Relaxed structures from a DFT study of a free-standing (100) film of 4 cation layers cut from polar orthorhombic (Pca21) HfO2; polar axis c, with 2 × (O replaced by 2 F) on each face per 25 Å² cell

They can include metastable forms, forms that only their symmetry keeps from distorting, and reference structures, such as a clean host or a free molecule. Many lattices were held, and may come from another functional. Learned potentials proposed many of the starting structures, and made any amorphous part.

A film (8 F, 8 Hf and 12 O atoms), relaxed in r2SCAN+rVV10:
28
Lattice="5.0147 0 0 0 5.0381 0 0 0 25.7" pbc="T T F"
F 0.44 3.404 7.018
F 2.659 2.373 7.795
F 2.965 4.893 7.82
F 0.452 0.615 8.362
Hf 1.368 3.735 8.639
Hf 3.667 1.231 9.175
O 4.713 3.054 9.599
O 2.278 5.002 10.2
O 2.354 2.477 10.303
O 4.652 0.549 10.867
Hf 3.696 3.742 11.362
Hf 1.375 1.218 11.724
O 0.395 3.063 12.225
O 2.747 4.993 12.79
O 2.747 2.474 12.908
O 0.395 0.544 13.473
Hf 1.375 3.737 13.974
Hf 3.696 1.223 14.336
O 4.652 3.068 14.831
O 2.355 4.995 15.395
O 2.278 2.483 15.498
O 4.714 0.535 16.099
Hf 3.668 3.75 16.523
Hf 1.369 1.216 17.06
F 0.453 3.134 17.336
F 2.966 2.374 17.878
F 2.66 4.892 17.904
F 0.442 0.887 18.682
